Relaxed structures from a DFT study of one CO2 molecule in borophosphosilicate glass with three B and two P to 14 Si (modelled as Si28B6P4O75)

They can include metastable forms, forms that only their symmetry keeps from distorting, and reference structures, such as a clean host or a free molecule. Many lattices were held, and may come from another functional. Learned potentials proposed many of the starting structures, and made any amorphous part.

A cell of the film with one added CO2 (6 B, 1 C, 77 O, 4 P and 28 Si atoms), relaxed in r2SCAN+rVV10:
116
Lattice="11.586 -0.1033 0.2494 -0.1051 11.793 0.2544 0.2481 0.2535 11.7058" pbc="T T T"
O 4.896 4.598 0.383
O 8.317 1.125 0.5
Si 7.235 2.339 0.472
O -0.034 9.669 0.456
Si 1.843 6.986 0.735
O 2.134 8.611 0.831
O 0.263 6.715 0.878
O 1.882 11.096 0.881
O 9.548 7.968 0.998
O 5.835 1.771 1.115
Si 5.399 10.26 1.162
O 6.999 10.556 1.22
B 5.916 7.627 1.314
O 7.728 3.59 1.355
C 4.883 4.438 1.538
O 5.133 8.726 1.572
O 0.12 0.984 1.668
O 9.555 5.423 1.772
Si 10.37 6.788 1.752
Si 1.472 0.146 1.932
O 2.701 6.259 1.91
O 2.631 1.196 2.275
Si 8.922 4.059 2.346
O 4.755 11.259 2.261
Si 5.525 0.888 2.449
O 9.984 2.842 2.387
O 6.158 6.789 2.365
O 4.853 4.28 2.695
Si 10.536 1.418 2.893
O 9.423 0.222 2.959
O 6.89 0.732 3.254
O 10.617 7.352 3.286
B 3.208 1.712 3.397
O 1.096 10.893 3.383
O 4.56 1.64 3.505
Si 2.706 6.309 3.541
O 8.281 4.346 3.796
Si 5.699 7.081 3.916
O 1.374 7.221 3.897
Si 8.179 0.17 3.997
O 4.08 6.974 4.054
O 2.496 4.908 4.268
O 2.487 2.322 4.368
O 11.268 5.186 4.429
P 11.46 6.629 4.392
O 6.105 8.563 4.374
O 11.014 1.621 4.451
B 1.52 10.582 4.636
O 6.506 6.047 4.839
O 7.808 10.478 4.811
O 2.787 10.912 5.027
Si 7.533 4.837 5.13
O 8.542 1.172 5.223
Si 2.799 3.659 5.229
Si 6.556 9.672 5.44
O 0.626 9.96 5.456
Si 10.004 1.644 5.722
O 6.703 3.599 5.739
O 4.336 3.78 5.704
O 11.08 7.417 5.671
O 5.332 10.711 5.686
B 5.482 3.168 6.143
O 8.634 5.287 6.254
Si 0.324 8.623 6.29
Si 3.825 10.747 6.272
O 9.959 3.051 6.467
O 1.809 3.603 6.51
O 10.504 0.531 6.812
O 1.703 7.96 6.772
O 7.009 8.968 6.826
O 3.715 0.194 7.015
O 5.454 2.121 7.009
O 3.593 9.373 7.072
Si 9.397 4.304 7.304
B 2.766 8.403 7.522
O 10.928 8.831 7.748
O 0.891 1.397 7.767
Si 4.362 1.365 7.923
Si 1.718 2.799 7.908
O 10.716 4.997 8.008
P 11.019 0.785 8.276
O 3.177 2.357 8.413
O 8.333 3.877 8.432
Si 7.308 9.328 8.37
O 8.744 10.073 8.508
O 3.032 7.807 8.704
O 1.009 6.138 8.938
Si 10.275 9.735 8.882
O 6.099 10.27 8.889
O 0.883 3.707 8.959
O 5.769 4.391 8.953
O 3.53 5.246 9.017
O 11.122 11.122 9.043
O 10.196 1.633 9.125
O 5.113 0.79 9.221
P 11.546 4.872 9.344
B 4.876 5.377 9.266
O 7.414 8.008 9.282
Si 2.531 6.47 9.438
Si 7.282 4.217 9.589
O 5.286 6.564 9.828
Si 5.879 11.372 10.054
O 7.66 5.621 10.323
Si 6.777 6.971 10.334
O 10.425 8.928 10.27
O 2.008 10.14 10.347
O 7.365 11.819 10.528
O 10.765 4.899 10.567
O 7.202 3.033 10.665
O 2.573 6.663 11.032
O 5.119 10.773 11.361
O 6.682 7.657 11.785
Si 10.345 9.441 11.794
P 1.721 10.081 11.77
O 9.533 10.819 11.801
Si 8.188 11.676 11.916

A cell of the film with one added CO2 (6 B, 1 C, 77 O, 4 P and 28 Si atoms), relaxed in r2SCAN+rVV10:
116
Lattice="11.586 -0.1033 0.2494 -0.1051 11.793 0.2544 0.2481 0.2535 11.7058" pbc="T T T"
O 8.759 1.306 0.262
Si 7.608 2.452 0.322
O 2.33 8.426 0.586
Si 2.011 6.82 0.726
O 6.306 1.774 1
O 0.44 6.63 0.985
O 9.932 8.166 1.144
O 8.031 3.737 1.176
B 6.155 7.769 1.206
Si 5.806 10.471 1.158
O 7.405 10.782 1.205
O 1.074 10.36 1.435
O 5.514 8.931 1.529
O 9.622 5.648 1.862
O 2.908 6.185 1.908
Si 10.606 6.892 1.879
O 11.352 0.646 2.028
O 2.388 0.772 1.962
O 6.264 6.829 2.194
Si 5.552 1.204 2.292
O 10.262 3.037 2.291
Si 9.119 4.18 2.276
O 5.096 11.429 2.261
Si 0.958 11.669 2.395
O 4.235 2.088 2.532
B 2.972 1.659 2.808
Si 10.332 1.544 2.888
O 8.87 0.824 2.957
O 10.93 7.327 3.445
Si 2.949 6.127 3.525
O 9.832 9.985 3.459
O 6.424 1.334 3.66
O 8.4 4.228 3.721
Si 5.887 7.105 3.763
O 2.351 2.113 3.935
O 0.841 11.1 3.876
O 4.319 6.786 4.041
O 1.65 7.021 4.015
Si 7.787 0.614 4.142
O 2.751 4.679 4.156
P 0.156 6.525 4.201
O 6.17 8.631 4.163
O 11.502 4.997 4.267
C 9.477 9.299 4.333
O 10.832 1.61 4.436
O 6.843 6.183 4.654
O 7.358 10.86 4.724
Si 2.881 3.279 4.938
Si 7.689 4.868 5.013
B 1.16 10.576 5.069
O 9.104 8.61 5.202
O 4.432 3.136 5.317
Si 6.271 9.789 5.261
O 4.845 10.527 5.436
O 8.425 1.27 5.484
O 6.697 3.777 5.63
O 0.274 9.669 5.592
O 2.287 10.95 5.721
Si 9.979 1.616 5.798
O 11.389 6.974 5.851
B 5.603 3.081 6.015
O 8.83 5.263 6.109
O 1.965 3.173 6.274
Si 0.341 8.332 6.488
Si 3.671 10.77 6.516
O 10.128 3.003 6.56
O 6.707 9.124 6.665
O 10.619 0.457 6.756
O 1.855 8.054 6.933
O 4.056 0.297 7.105
O 5.705 2.312 7.127
Si 9.525 4.328 7.23
O 3.615 9.526 7.547
O 1.07 1.119 7.779
Si 1.851 2.573 7.772
B 2.779 8.513 7.844
Si 4.63 1.494 8.015
O 10.808 5.039 7.955
O 10.919 8.341 7.975
O 8.773 9.936 8.074
P 11.171 0.531 8.229
Si 7.237 9.403 8.153
O 8.419 3.949 8.317
O 3.313 2.365 8.417
O 0.953 3.579 8.666
Si 10.156 9.511 8.768
O 6.268 10.507 8.809
O 11.197 10.793 8.818
O 5.898 4.515 8.9
O 3.672 5.349 8.873
O 1.102 6.003 8.931
O 7.231 8.058 9.035
O 2.894 7.9 9.05
O 10.386 1.311 9.172
P 11.651 4.723 9.244
O 5.459 1.017 9.305
B 4.983 5.451 9.268
Si 7.423 4.346 9.495
Si 2.578 6.383 9.493
O 5.335 6.54 10.034
Si 6.235 11.55 10.042
O 7.822 5.776 10.166
Si 6.864 7.077 10.256
O 9.87 8.944 10.255
O 7.797 11.813 10.435
O 10.895 4.617 10.478
O 7.402 3.164 10.565
O 2.674 10.867 10.968
O 2.629 6.29 11.091
O 0.547 9.487 11.13
O 5.525 10.969 11.365
Si 10.518 9.445 11.646
O 6.94 7.832 11.671
P 1.869 10.002 11.805
Si 8.628 11.805 11.841
O 10.009 10.955 11.876

A cell of the film with one added CO2 (6 B, 1 C, 77 O, 4 P and 28 Si atoms), relaxed in r2SCAN+rVV10:
116
Lattice="11.586 -0.1033 0.2494 -0.1051 11.793 0.2544 0.2481 0.2535 11.7058" pbc="T T T"
Si 7.321 2.421 0.329
O 8.47 1.268 0.365
O 2.255 8.511 0.503
Si 1.849 6.912 0.672
O 5.964 1.734 0.901
O 0.282 6.719 0.94
O 9.702 8.087 1.207
Si 5.521 10.413 1.222
O 1.695 10.868 1.151
O 7.714 3.664 1.26
B 5.928 7.715 1.326
O 7.111 10.758 1.318
O 5.266 8.877 1.616
O 9.543 5.453 1.661
O 11.534 0.809 1.881
O 2.683 6.269 1.907
Si 10.413 6.773 1.852
Si 1.324 0.175 2.012
O 2.512 1.252 2.07
Si 5.535 1.108 2.325
O 9.963 2.882 2.308
Si 8.903 4.1 2.255
O 6.038 6.799 2.334
O 4.816 11.411 2.294
O 0.701 8.916 2.669
Si 10.384 1.425 2.839
O 9.2 0.302 2.904
C 1.8 9.004 3.05
O 4.463 2.062 3.055
B 3.14 1.768 3.157
O 6.762 1.069 3.363
O 2.896 9.108 3.439
Si 2.69 6 3.512
O 10.591 6.977 3.475
O 8.28 4.366 3.711
O 1.018 11.302 3.716
Si 5.604 7.005 3.901
Si 7.982 0.223 3.974
O 2.492 4.492 4.005
O 4.059 6.569 4.116
O 1.369 6.793 4.091
O 2.515 1.996 4.348
O 10.866 1.601 4.391
O 5.758 8.521 4.389
P 11.437 6.319 4.615
O 7.427 10.507 4.564
O 11.204 4.894 4.792
O 6.586 6.105 4.788
B 1.234 10.773 4.951
Si 2.797 3.38 5.145
Si 7.558 4.854 5.056
O 8.498 0.938 5.337
Si 6.241 9.719 5.332
O 0.29 9.894 5.429
O 4.322 3.619 5.61
O 5.017 10.757 5.583
O 2.369 11.045 5.626
Si 9.949 1.538 5.722
O 6.697 3.633 5.654
O 11.12 7.243 5.822
B 5.511 3.168 6.122
O 8.676 5.293 6.155
O 9.815 2.942 6.444
O 1.826 3.35 6.444
Si 0.232 8.581 6.374
Si 3.693 10.83 6.512
O 6.762 9.103 6.736
O 10.669 0.504 6.771
O 1.715 8.17 6.821
O 5.553 2.238 7.11
Si 9.403 4.287 7.201
O 3.867 0.271 7.261
O 3.631 9.456 7.357
B 2.713 8.527 7.696
O 0.989 1.24 7.922
Si 1.767 2.688 7.923
O 10.764 4.911 7.873
O 10.867 8.688 7.889
Si 4.5 1.496 8.084
P 11.067 0.706 8.281
Si 7.143 9.432 8.264
O 8.646 10.05 8.287
O 8.341 3.99 8.36
O 3.243 2.435 8.508
O 0.975 6.085 8.843
O 6.075 10.494 8.845
O 0.897 3.656 8.885
O 5.795 4.548 8.865
O 3.545 5.343 8.872
O 2.836 7.896 8.89
Si 10.091 9.678 8.876
O 11.025 11.02 9.048
O 10.219 1.593 9.063
P 11.532 4.798 9.237
O 7.14 8.115 9.19
B 4.86 5.46 9.253
O 5.319 1.025 9.385
Si 2.459 6.429 9.421
Si 7.309 4.369 9.505
O 5.195 6.546 10.034
Si 6.016 11.505 10.107
O 7.67 5.778 10.236
Si 6.711 7.075 10.342
O 9.953 8.95 10.315
O 10.717 4.825 10.438
O 2.439 10.603 10.419
O 7.569 11.748 10.538
O 7.244 3.166 10.554
O 2.469 6.396 11.028
O 5.27 10.894 11.409
O 0.364 9.734 11.579
P 1.862 10.111 11.654
O 6.725 7.761 11.797
Si 10.347 9.451 11.8
O 9.712 10.91 12.014
Si 8.349 11.762 11.966

A cell of the film with one added CO2 (6 B, 1 C, 77 O, 4 P and 28 Si atoms), relaxed in r2SCAN+rVV10:
116
Lattice="11.5217 0.0742 -0.0318 0.0749 11.6752 -0.374 -0.0308 -0.3733 11.58" pbc="T T T"
O 1.751 0.291 0
O 1.98 3.343 0.22
Si 8.483 8.131 0.234
O 1.873 6.621 0.331
O 4.214 7.678 0.319
O 3.811 10.414 0.291
O 6.351 11.066 0.294
Si 7.181 0.716 0.405
Si 3.566 3.629 0.376
O 9.123 9.589 0.436
Si 0.292 0.728 0.483
O 3.898 5.212 0.53
P 3.354 6.637 0.847
O 11.144 11.275 0.845
O 8.632 0.494 1.075
O 9.481 5.133 1.082
O 6.464 1.967 1.166
Si 5.059 10.764 1.228
Si 9.595 10.916 1.199
B 1.121 3.179 1.284
O 0.361 2.058 1.402
O 4.064 2.949 1.748
O 8.279 7.425 1.684
O 11.548 8.396 1.877
Si 5.248 1.98 2.24
C 0.949 8.962 2.239
O 1.09 4.132 2.258
Si 8.817 6.003 2.272
O 4.667 0.484 2.402
O 3.125 6.678 2.411
O 5.44 9.674 2.366
O 1.867 9.607 2.561
O 9.463 10.735 2.797
O 7.527 5.236 2.887
O 9.984 6.248 3.349
O 5.267 5.542 3.409
B 6.573 5.865 3.644
O 5.728 2.533 3.693
Si 3.753 5.93 3.726
B 5.329 9.788 3.728
Si 1.436 3.983 3.833
O 2.894 4.627 4.092
Si 10.283 11.053 4.15
O 11.356 0.455 4.163
O 1.545 2.417 4.19
O 4.216 10.371 4.26
O 6.931 6.828 4.525
O 6.318 9.35 4.552
O 0.33 4.769 4.698
O 10.979 9.697 4.721
Si 10.54 5.788 4.782
Si 0.957 1.176 5.032
O 3.579 6.97 4.994
O 6.908 0.958 5.169
P 5.756 2.037 5.176
O 4.438 1.225 5.332
Si 7.164 8.207 5.297
O 8.727 8.563 5.251
Si 3.743 11.499 5.289
O 2.112 0.14 5.443
O 9.362 4.965 5.504
O 10.954 7.144 5.575
O 9.23 -0.057 5.677
Si 10.27 8.604 5.693
Si 8.172 1.02 6.24
O 8.809 2.491 6.218
O 5.944 3.076 6.171
O 0.246 1.776 6.347
O 5.272 5.723 6.448
P 4.113 6.604 6.438
Si 9.182 3.964 6.762
O 4.002 11.044 6.808
O 6.797 8.163 6.881
O 4.406 7.995 7.089
O 2.875 6.015 7.203
O 10.422 9.084 7.223
O 1.761 3.656 7.384
Si 0.377 2.863 7.517
O 10.653 3.943 7.482
O 7.601 0.524 7.65
O 8.096 4.621 7.731
B 5.709 8.01 7.676
Si 2.742 4.678 8.149
O 4.128 3.954 8.442
O 10.888 -0.162 8.494
Si 10.254 10.061 8.473
O 6.027 10.679 8.483
Si 4.533 -0.236 8.623
O 4.796 1.361 8.589
Si 7.483 11.397 8.658
O 8.703 10.325 8.849
O 0.418 1.982 8.919
O 9.42 1.845 8.967
O 5.771 7.877 9.009
Si 4.972 2.828 9.23
Si 7.534 4.518 9.233
P 10.686 1.195 9.267
O 6.499 3.29 9.369
O 3.567 10.99 9.392
O 2.088 5.134 9.546
O 6.792 5.876 9.684
O 11.112 9.479 9.703
O 0.537 7.257 9.841
B 6.565 7.203 9.895
B 0.684 8.605 9.957
O 8.819 4.318 10.197
O 1.897 9.119 10.297
O 7.287 0.595 10.399
Si 1.06 5.895 10.512
O 4.33 2.672 10.714
Si 2.782 10.419 10.677
O 10.854 0.837 10.755
O 11.335 4.995 10.796
O 9.463 6.796 10.977
O 7.092 7.886 10.954
Si 9.761 5.204 11.136

A cell of the film with one added CO2 (6 B, 1 C, 77 O, 4 P and 28 Si atoms), relaxed in r2SCAN+rVV10:
116
Lattice="11.5217 0.0742 -0.0318 0.0749 11.6752 -0.374 -0.0308 -0.3733 11.58" pbc="T T T"
O 1.995 3.346 0.211
Si 8.486 8.116 0.24
O 1.876 6.613 0.35
O 4.211 7.694 0.329
O 3.754 10.427 0.322
O 6.303 11.078 0.27
Si 7.154 0.717 0.392
Si 3.583 3.634 0.355
O 3.921 5.221 0.436
Si 0.271 0.741 0.474
O 9.163 9.553 0.468
P 3.37 6.627 0.836
O 11.13 11.297 0.852
O 8.605 0.463 1.044
O 9.499 5.117 1.088
O 6.465 1.971 1.173
Si 5.026 10.784 1.226
Si 9.59 10.915 1.197
B 1.133 3.188 1.272
O 0.36 2.075 1.386
O 4.077 2.991 1.748
O 8.263 7.395 1.681
Si 5.244 1.999 2.239
O 1.108 4.14 2.25
Si 8.838 5.991 2.277
O 4.644 0.51 2.396
O 3.198 6.582 2.399
O 5.43 9.7 2.365
O 9.427 10.757 2.795
O 7.583 5.204 2.931
O 10.018 6.281 3.334
O 5.314 5.423 3.425
O 1.792 8.808 3.497
O 5.728 2.541 3.693
Si 3.806 5.847 3.72
B 6.6 5.809 3.667
B 5.325 9.799 3.727
Si 1.437 3.983 3.826
O 2.911 4.578 4.11
Si 10.249 11.062 4.146
O 11.343 0.444 4.169
O 1.504 2.416 4.179
O 4.22 10.402 4.265
O 6.897 6.804 4.535
O 6.294 9.327 4.549
O 0.349 4.798 4.689
C 1.844 8.889 4.66
O 10.906 9.703 4.733
Si 10.554 5.808 4.776
Si 0.94 1.175 5.029
O 3.667 6.904 4.978
O 6.894 0.969 5.175
P 5.754 2.058 5.177
O 8.698 8.531 5.244
O 4.428 1.259 5.345
Si 7.138 8.184 5.3
O 2.115 0.149 5.41
O 9.375 4.975 5.487
O 10.948 7.159 5.586
Si 3.669 -0.146 5.673
O 9.211 -0.038 5.677
Si 10.229 8.603 5.712
O 1.904 8.965 5.826
Si 8.16 1.04 6.244
O 8.802 2.509 6.209
O 5.955 3.101 6.166
O 0.252 1.76 6.362
O 5.313 5.708 6.524
P 4.145 6.574 6.452
Si 9.191 3.978 6.751
O 3.986 11.069 6.815
O 6.792 8.16 6.889
O 4.407 7.978 7.088
O 2.884 5.988 7.176
O 10.366 9.083 7.24
O 1.768 3.64 7.397
Si 0.379 2.857 7.523
O 10.663 3.946 7.466
O 7.593 0.538 7.651
O 8.115 4.641 7.729
B 5.704 8.001 7.684
Si 2.744 4.674 8.153
O 10.878 -0.159 8.499
O 4.126 3.953 8.466
Si 10.24 10.068 8.486
O 6.026 10.676 8.467
Si 4.537 -0.225 8.625
O 4.82 1.367 8.572
Si 7.472 11.41 8.657
O 9.409 1.854 8.947
O 0.407 1.985 8.93
O 8.694 10.348 8.875
O 5.764 7.875 9.018
Si 4.986 2.826 9.232
Si 7.548 4.527 9.229
P 10.669 1.201 9.266
O 6.509 3.303 9.361
O 3.591 11.017 9.416
O 2.087 5.155 9.538
O 6.815 5.887 9.689
O 11.105 9.481 9.707
B 6.573 7.21 9.897
O 0.531 7.263 9.868
B 0.685 8.613 9.95
O 8.828 4.309 10.198
O 1.906 9.133 10.243
O 7.253 0.616 10.389
Si 1.067 5.9 10.524
O 4.352 2.633 10.717
Si 2.766 10.432 10.67
O 10.815 0.849 10.758
O 11.345 4.99 10.801
O 9.468 6.781 10.988
O 7.104 7.9 10.953
Si 9.772 5.189 11.14
O 1.689 -0.072 11.546

A cell of the film with one added CO2 (6 B, 1 C, 77 O, 4 P and 28 Si atoms), relaxed in r2SCAN+rVV10:
116
Lattice="11.5217 0.0742 -0.0318 0.0749 11.6752 -0.374 -0.0308 -0.3733 11.58" pbc="T T T"
O 1.989 3.362 0.225
Si 8.497 8.119 0.246
O 4.177 7.706 0.324
O 3.782 10.451 0.297
O 6.334 11.09 0.257
Si 7.179 0.734 0.392
Si 3.576 3.645 0.376
O 1.851 6.608 0.367
Si 0.275 0.746 0.459
O 3.904 5.232 0.491
O 9.173 9.559 0.459
O 11.151 11.295 0.844
P 3.346 6.645 0.856
O 8.626 0.472 1.054
O 9.51 5.124 1.092
O 6.485 1.988 1.167
Si 5.052 10.795 1.204
Si 9.61 10.916 1.195
B 1.107 3.202 1.268
O 0.324 2.093 1.356
O 8.295 7.409 1.696
O 4.08 2.985 1.756
Si 5.263 2.007 2.231
O 1.067 4.145 2.254
Si 8.857 5.997 2.285
O 5.449 9.7 2.334
O 4.672 0.515 2.381
O 3.178 6.642 2.427
O 9.465 10.735 2.792
O 7.594 5.221 2.933
O 10.037 6.266 3.348
O 5.305 5.39 3.356
B 6.577 5.809 3.632
O 5.755 2.541 3.684
Si 3.812 5.841 3.707
B 5.328 9.832 3.693
Si 1.426 3.98 3.823
O 2.901 4.58 4.082
O 11.369 0.423 4.174
O 1.512 2.409 4.161
O 4.237 10.479 4.196
Si 10.275 11.042 4.152
O 6.806 6.816 4.508
O 6.28 9.36 4.536
O 0.35 4.78 4.715
Si 10.554 5.792 4.796
O 10.933 9.689 4.762
Si 0.946 1.183 5.032
O 3.776 6.835 5.006
O 8.69 8.494 5.13
O 6.889 0.969 5.189
P 5.77 2.078 5.173
Si 7.121 8.195 5.25
O 4.429 1.306 5.356
O 2.115 8.899 5.351
O 2.124 0.183 5.471
O 9.366 4.958 5.492
Si 3.69 -0.117 5.65
O 10.93 7.143 5.618
O 9.214 -0.046 5.661
Si 10.191 8.583 5.688
O 5.98 3.135 6.144
Si 8.164 1.022 6.248
O 8.799 2.494 6.229
O 0.225 1.794 6.334
P 4.215 6.537 6.486
C 1.858 9.12 6.464
O 5.399 5.709 6.656
Si 9.177 3.97 6.764
O 6.817 8.193 6.848
O 4.031 11.045 6.779
O 4.434 7.969 7.091
O 2.923 5.971 7.178
O 10.23 9.063 7.222
O 1.747 3.652 7.411
Si 0.361 2.86 7.522
O 10.646 3.95 7.487
O 1.584 9.344 7.579
O 7.597 0.505 7.651
O 8.104 4.637 7.739
B 5.748 8.01 7.666
Si 2.742 4.667 8.165
O 10.826 -0.181 8.464
O 4.114 3.926 8.462
Si 10.198 10.045 8.478
O 6.011 10.679 8.499
Si 4.519 -0.244 8.621
O 4.785 1.352 8.592
Si 7.462 11.406 8.673
O 0.399 1.949 8.904
O 8.668 10.337 8.918
O 9.401 1.855 8.952
O 5.834 7.896 8.998
P 10.654 1.176 9.245
Si 4.973 2.813 9.244
Si 7.532 4.519 9.237
O 6.498 3.29 9.359
O 3.538 10.967 9.371
O 2.102 5.163 9.552
O 6.797 5.875 9.708
O 11.081 9.463 9.686
B 6.59 7.207 9.902
O 0.534 7.259 9.856
B 0.663 8.612 9.967
O 8.812 4.306 10.21
O 7.264 0.639 10.389
O 1.849 9.136 10.371
Si 1.063 5.901 10.527
O 10.819 0.805 10.73
O 4.345 2.655 10.733
Si 2.75 10.435 10.676
O 11.341 4.985 10.787
O 9.471 6.781 10.986
O 7.105 7.886 10.973
Si 9.769 5.187 11.138
O 1.713 -0.032 11.553

A cell of the film with one added CO2 (6 B, 1 C, 77 O, 4 P and 28 Si atoms), relaxed in r2SCAN+rVV10:
116
Lattice="11.5217 0.0742 -0.0318 0.0749 11.6752 -0.374 -0.0308 -0.3733 11.58" pbc="T T T"
O 2.002 3.328 0.21
Si 8.493 8.099 0.226
O 4.197 7.662 0.282
O 3.779 10.379 0.31
O 6.336 11.009 0.31
Si 7.157 0.66 0.389
Si 3.589 3.615 0.363
O 1.861 6.591 0.353
O 9.205 9.519 0.44
Si 0.326 0.728 0.489
O 3.907 5.2 0.523
P 3.355 6.623 0.843
O 11.169 11.276 0.843
O 8.646 0.412 0.952
O 9.503 5.124 1.086
O 6.474 1.908 1.184
Si 5.037 10.726 1.239
Si 9.625 10.884 1.162
B 1.171 3.172 1.297
O 0.427 2.038 1.435
O 4.087 2.928 1.731
O 8.267 7.393 1.672
Si 5.247 1.943 2.246
O 1.161 4.138 2.257
Si 8.853 6 2.282
O 4.648 0.453 2.401
O 3.175 6.669 2.409
O 5.401 9.64 2.386
O 9.459 10.723 2.759
O 7.594 5.206 2.935
O 8.441 1.819 3.306
C 9.295 2.61 3.282
O 10.161 3.39 3.264
O 10.025 6.318 3.34
O 5.323 5.537 3.412
O 5.697 2.494 3.708
Si 3.803 5.92 3.722
B 6.624 5.855 3.666
B 5.276 9.767 3.747
Si 1.469 4.023 3.843
O 11.287 0.532 4.138
O 2.957 4.609 4.088
Si 10.248 11.083 4.119
O 1.524 2.461 4.232
O 4.156 10.366 4.254
O 6.983 6.829 4.533
O 6.246 9.326 4.587
O 0.423 4.901 4.699
O 10.965 9.759 4.728
Si 10.583 5.847 4.778
Si 0.912 1.204 5.026
O 3.626 6.963 4.988
P 5.671 2.035 5.204
O 8.708 8.634 5.239
O 6.792 0.934 5.287
O 4.34 1.238 5.329
Si 7.161 8.218 5.307
Si 3.668 11.497 5.278
O 2.038 0.12 5.397
O 9.415 4.999 5.503
O 9.175 -0.019 5.625
O 10.936 7.207 5.589
Si 10.252 8.665 5.692
Si 8.138 1.046 6.244
O 8.766 2.531 6.192
O 5.845 3.105 6.168
O 0.221 1.774 6.366
P 4.14 6.609 6.441
O 5.31 5.742 6.475
Si 9.191 3.994 6.753
O 3.916 11.057 6.804
O 6.816 8.156 6.895
O 4.418 8.006 7.089
O 2.894 6.015 7.189
O 10.394 9.136 7.225
O 1.755 3.665 7.381
Si 0.375 2.868 7.527
O 10.65 3.944 7.487
O 7.673 0.556 7.689
O 8.107 4.652 7.724
B 5.719 8.017 7.682
Si 2.743 4.685 8.143
O 4.121 3.952 8.443
O 6.024 10.667 8.373
O 10.852 -0.128 8.53
Si 10.237 10.084 8.495
Si 4.523 -0.236 8.59
O 4.797 1.359 8.556
Si 7.465 11.384 8.647
O 0.424 1.995 8.931
O 8.684 10.322 8.89
O 9.422 1.904 9.026
O 5.774 7.888 9.017
Si 4.976 2.822 9.209
Si 7.532 4.523 9.222
P 10.681 1.232 9.303
O 6.503 3.289 9.33
O 3.624 10.986 9.413
O 2.09 5.153 9.536
O 6.788 5.878 9.681
O 11.113 9.483 9.703
B 6.566 7.205 9.895
O 0.525 7.258 9.875
B 0.686 8.607 9.946
O 8.8 4.305 10.206
O 1.914 9.121 10.227
O 7.19 0.568 10.383
Si 1.06 5.887 10.521
O 4.355 2.659 10.702
Si 2.795 10.402 10.662
O 10.875 0.879 10.789
O 11.337 4.973 10.781
O 9.466 6.766 10.965
O 7.104 7.886 10.951
Si 9.766 5.177 11.13
O 1.737 -0.092 11.552

A cell of the film with one added CO2 (6 B, 1 C, 77 O, 4 P and 28 Si atoms), relaxed in r2SCAN+rVV10:
116
Lattice="11.5217 0.0742 -0.0318 0.0749 11.6752 -0.374 -0.0308 -0.3733 11.58" pbc="T T T"
O 1.839 0.275 0.007
O 2.067 3.329 0.228
Si 8.569 8.116 0.244
O 1.966 6.598 0.342
O 4.305 7.658 0.331
O 3.902 10.396 0.291
O 6.441 11.05 0.294
Si 7.269 0.702 0.406
Si 3.654 3.61 0.384
O 9.206 9.577 0.439
Si 0.381 0.714 0.489
O 3.992 5.192 0.54
O 11.23 11.261 0.849
P 3.447 6.616 0.859
O 8.718 0.482 1.082
O 9.565 5.118 1.093
O 6.548 1.952 1.165
Si 5.15 10.746 1.23
Si 9.681 10.903 1.203
B 1.211 3.164 1.293
O 0.451 2.042 1.412
O 8.37 7.414 1.696
O 4.148 2.928 1.756
O 0.111 8.314 1.862
Si 5.336 1.961 2.243
C 1.031 8.957 2.196
O 1.18 4.117 2.267
Si 8.906 5.991 2.284
O 4.757 0.464 2.405
O 3.217 6.657 2.423
O 5.534 9.656 2.367
O 1.946 9.602 2.522
O 9.552 10.719 2.802
O 7.617 5.225 2.902
O 5.357 5.521 3.426
O 10.077 6.236 3.358
O 5.823 2.514 3.694
Si 3.843 5.911 3.74
B 6.661 5.85 3.659
B 5.423 9.771 3.73
Si 1.525 3.966 3.842
O 2.982 4.609 4.105
O 11.448 0.436 4.167
O 1.634 2.399 4.195
Si 10.373 11.033 4.153
O 4.307 10.348 4.263
O 7.015 6.816 4.54
O 6.415 9.34 4.552
O 0.417 4.749 4.707
O 11.069 9.676 4.72
Si 10.63 5.772 4.791
Si 1.049 1.156 5.036
O 3.67 6.952 5.008
O 7.004 0.941 5.171
P 5.85 2.018 5.177
O 4.533 1.204 5.331
Si 7.255 8.196 5.306
O 8.819 8.545 5.261
Si 3.836 11.479 5.291
O 2.206 0.121 5.442
O 9.449 4.95 5.512
O 11.046 7.126 5.586
O 9.325 -0.076 5.683
Si 10.363 8.587 5.699
Si 8.265 1.003 6.244
O 8.902 2.474 6.221
O 6.035 3.059 6.171
O 0.341 1.753 6.355
O 5.364 5.709 6.468
P 4.204 6.589 6.453
Si 9.273 3.946 6.768
O 4.092 11.028 6.811
O 6.885 8.159 6.889
O 4.495 7.983 7.1
O 2.965 6.002 7.217
O 10.519 9.072 7.228
O 1.853 3.639 7.388
Si 0.469 2.844 7.521
O 10.746 3.924 7.484
O 7.692 0.507 7.653
O 8.186 4.6 7.739
B 5.799 8 7.685
Si 2.829 4.661 8.159
Si 4.696 11.425 8.252
O 10.979 -0.177 8.506
O 4.216 3.939 8.454
Si 10.345 10.045 8.479
O 6.115 10.664 8.487
O 4.885 1.346 8.593
Si 7.573 11.38 8.661
O 0.509 1.967 8.925
O 8.792 10.307 8.851
O 9.511 1.831 8.97
O 5.864 7.867 9.018
Si 5.06 2.811 9.239
Si 7.622 4.501 9.241
P 10.777 1.182 9.274
O 6.587 3.274 9.379
O 3.654 10.977 9.395
O 2.171 5.112 9.555
O 6.88 5.861 9.686
O 11.2 9.46 9.711
O 0.626 7.239 9.857
B 6.653 7.186 9.903
B 0.772 8.588 9.966
O 8.906 4.303 10.208
O 1.986 9.104 10.302
O 7.379 0.579 10.4
Si 1.148 5.875 10.525
O 4.417 2.651 10.722
Si 2.871 10.404 10.681
O 10.943 0.829 10.764
O 11.421 4.979 10.812
O 9.549 6.781 10.987
O 7.176 7.864 10.968
Si 9.847 5.189 11.148
